Relaxed structures from a DFT study of Bi on Si's site next to interstitial Cl in Si (Fd-3m)

They can include metastable forms, forms that only their symmetry keeps from distorting, and reference structures, such as a clean host or a free molecule. Many lattices were held, and may come from another functional. Learned potentials proposed many of the starting structures, and made any amorphous part.

A supercell with the defect (1 Bi, 1 Cl and 215 Si atoms), relaxed in r2SCAN:
217
Lattice="16.3327 0 0 0 0 16.3327 0 -16.3327 0" pbc="T T T"
Si 6.127 -15.653 0.68
Si 0.711 -15.589 0.744
Si 11.522 -15.626 0.709
Si 3.405 -12.93 0.678
Si 8.828 -12.915 0.688
Si 14.272 -12.899 0.696
Si 0.681 -10.202 0.682
Si 6.121 -10.204 0.681
Si 11.564 -10.196 0.685
Si 3.402 -7.495 0.692
Si 8.853 -7.482 0.682
Si 14.294 -7.479 0.676
Si 0.656 -4.783 0.715
Si 6.147 -4.77 0.695
Si 11.578 -4.752 0.676
Si 3.449 -2.033 0.721
Si 8.844 -2.04 0.687
Si 14.127 -1.989 0.871
Si 4.762 -14.293 2.038
Si 2.038 -11.57 2.038
Si 7.473 -11.56 2.049
Si 4.757 -8.853 2.048
Si 10.208 -8.839 2.046
Si 15.651 -8.842 2.042
Si 12.933 -6.117 2.036
Si 10.203 -3.402 2.045
Si 7.485 -0.679 2.047
Si 10.174 -14.27 2.063
Si 15.633 -14.257 2.075
Si 12.919 -11.548 2.058
Si 2.03 -6.135 2.059
Si 7.497 -6.128 2.052
Si 4.792 -3.403 2.066
Si 15.64 -3.368 2.054
Si 2.042 -0.69 2.054
Si 12.794 -0.64 2.177
Si 3.405 -15.654 3.404
Si 8.828 -15.646 3.418
Si 14.272 -15.638 3.433
Si 0.675 -12.916 3.416
Si 6.117 -12.929 3.404
Si 11.56 -12.921 3.412
Si 3.4 -10.215 3.403
Si 8.845 -10.203 3.404
Si 14.287 -10.196 3.409
Si 0.68 -7.498 3.416
Si 6.125 -7.49 3.399
Si 11.571 -7.479 3.401
Si 3.403 -4.764 3.401
Si 8.853 -4.769 3.406
Si 14.286 -4.755 3.402
Si 0.679 -2.037 3.422
Si 6.143 -2.045 3.42
Si 11.489 -2.048 3.478
Si 2.038 -14.293 4.761
Si 7.473 -14.284 4.772
Si 12.919 -14.274 4.783
Si 4.76 -11.569 4.763
Si 10.203 -11.562 4.77
Si 15.643 -11.57 4.76
Si 2.042 -8.858 4.763
Si 7.485 -8.845 4.764
Si 12.926 -8.838 4.765
Si 4.766 -6.129 4.756
Si 10.211 -6.124 4.763
Si 15.65 -6.123 4.761
Si 2.047 -3.405 4.768
Si 7.499 -3.405 4.767
Si 12.921 -3.399 4.773
Si 4.77 -0.682 4.764
Si 10.167 -0.669 4.804
Si 15.645 -0.674 4.775
Si 0.68 -15.65 6.13
Si 6.121 -15.652 6.129
Si 11.563 -15.649 6.136
Si 3.4 -12.93 6.117
Si 8.844 -12.929 6.129
Si 14.287 -12.923 6.136
Si 0.682 -10.232 6.101
Si 6.125 -10.21 6.122
Si 11.568 -10.204 6.128
Si 3.408 -7.494 6.114
Si 8.849 -7.487 6.123
Si 14.288 -7.485 6.122
Si 0.681 -4.768 6.123
Si 6.133 -4.772 6.113
Si 11.565 -4.769 6.124
Si 3.409 -2.043 6.125
Si 8.838 -2.046 6.133
Si 14.286 -2.042 6.131
Si 15.645 -8.893 7.438
Si 4.757 -14.284 7.478
Si 10.208 -14.286 7.493
Si 15.651 -14.289 7.488
Si 2.042 -11.569 7.474
Si 7.485 -11.567 7.487
Si 12.926 -11.566 7.493
Si 4.767 -8.849 7.482
Si 10.208 -8.844 7.486
Si 2.046 -6.139 7.469
Si 7.49 -6.127 7.483
Si 12.923 -6.125 7.479
Si 4.781 -3.407 7.469
Si 10.201 -3.404 7.475
Si 15.651 -3.408 7.483
Si 2.047 -0.681 7.483
Si 7.508 -0.673 7.469
Si 12.927 -0.679 7.489
Si 3.401 -15.642 8.837
Si 0.68 -12.919 8.835
Si 6.124 -12.934 8.842
Si 3.408 -10.218 8.838
Si 8.849 -10.209 8.846
Si 14.289 -10.212 8.848
Si 0.688 -7.564 8.768
Si 6.13 -7.49 8.841
Si 11.571 -7.486 8.846
Si 3.42 -4.778 8.82
Si 8.855 -4.77 8.843
Si 14.28 -4.769 8.833
Si 0.69 -2.052 8.838
Si 6.179 -2.05 8.796
Si 11.552 -2.045 8.83
Si 8.854 -15.652 8.85
Si 14.293 -15.656 8.851
Si 11.572 -12.932 8.853
Si 15.62 -6.252 10.076
Si 4.869 -0.645 10.103
Si 2.032 -14.274 10.198
Si 7.496 -14.282 10.203
Si 12.933 -14.295 10.214
Si 4.766 -11.575 10.202
Si 10.211 -11.569 10.206
Si 15.651 -11.572 10.21
Si 2.045 -8.861 10.193
Si 12.924 -8.853 10.206
Si 7.49 -8.848 10.204
Si 4.773 -6.13 10.202
Si 10.215 -6.125 10.207
Si 2.07 -3.415 10.175
Si 7.502 -3.404 10.2
Si 12.908 -3.396 10.187
Si 10.215 -0.68 10.21
Si 15.66 -0.693 10.201
Si 0.689 -4.956 11.373
Si 3.548 -2.007 11.43
Si 14.259 -2.039 11.536
Si 11.577 -15.657 11.58
Si 0.656 -15.619 11.552
Si 6.146 -15.642 11.562
Si 3.403 -12.931 11.569
Si 8.851 -12.927 11.563
Si 14.286 -12.932 11.579
Si 0.682 -10.21 11.564
Si 6.132 -10.218 11.561
Si 11.565 -10.208 11.564
Si 3.419 -7.511 11.555
Si 8.854 -7.489 11.563
Si 14.283 -7.5 11.563
Si 6.147 -4.774 11.56
Si 11.573 -4.763 11.57
Si 8.855 -2.042 11.569
Si 15.465 -3.722 12.596
Si 2.265 -0.485 12.71
Si 4.792 -14.269 12.927
Si 10.202 -14.287 12.927
Si 2.047 -11.563 12.927
Si 7.497 -11.564 12.925
Si 12.922 -11.56 12.932
Si 4.78 -8.86 12.925
Si 10.203 -8.853 12.926
Si 15.654 -8.848 12.923
Si 2.071 -6.151 12.915
Si 7.501 -6.131 12.928
Si 12.912 -6.143 12.935
Si 4.792 -3.413 12.918
Si 10.217 -3.399 12.933
Si 7.494 -0.678 12.926
Si 15.64 -14.28 12.966
Si 12.94 -0.663 12.966
Bi 1.534 -2.881 13.452
Si 3.446 -15.617 14.298
Si 8.844 -15.646 14.292
Si 14.125 -15.462 14.349
Si 0.679 -12.911 14.295
Si 6.142 -12.915 14.288
Si 11.489 -12.855 14.285
Si 3.409 -10.207 14.29
Si 8.838 -10.199 14.287
Si 14.288 -10.201 14.29
Si 0.693 -7.492 14.279
Si 6.177 -7.534 14.283
Si 11.554 -7.5 14.288
Si 3.548 -4.9 14.329
Si 8.854 -4.764 14.291
Si 14.266 -4.79 14.289
Si 6.142 -2.051 14.284
Si 11.565 -2.03 14.303
Cl 15.733 -1.683 14.621
Si 2.042 -14.278 15.64
Si 4.769 -11.568 15.649
Si 15.662 -6.128 15.637
Si 4.78 -0.689 15.644
Si 7.485 -14.285 15.653
Si 12.792 -14.154 15.694
Si 15.646 -11.557 15.658
Si 10.168 -11.528 15.664
Si 7.507 -8.862 15.658
Si 2.048 -8.847 15.651
Si 12.928 -8.841 15.652
Si 4.871 -6.224 15.692
Si 10.215 -6.121 15.652
Si 7.494 -3.406 15.655
Si 12.942 -3.366 15.667
Si 10.199 -0.671 15.661
Si 2.266 -3.617 15.851
Si 15.222 -0.268 16.07
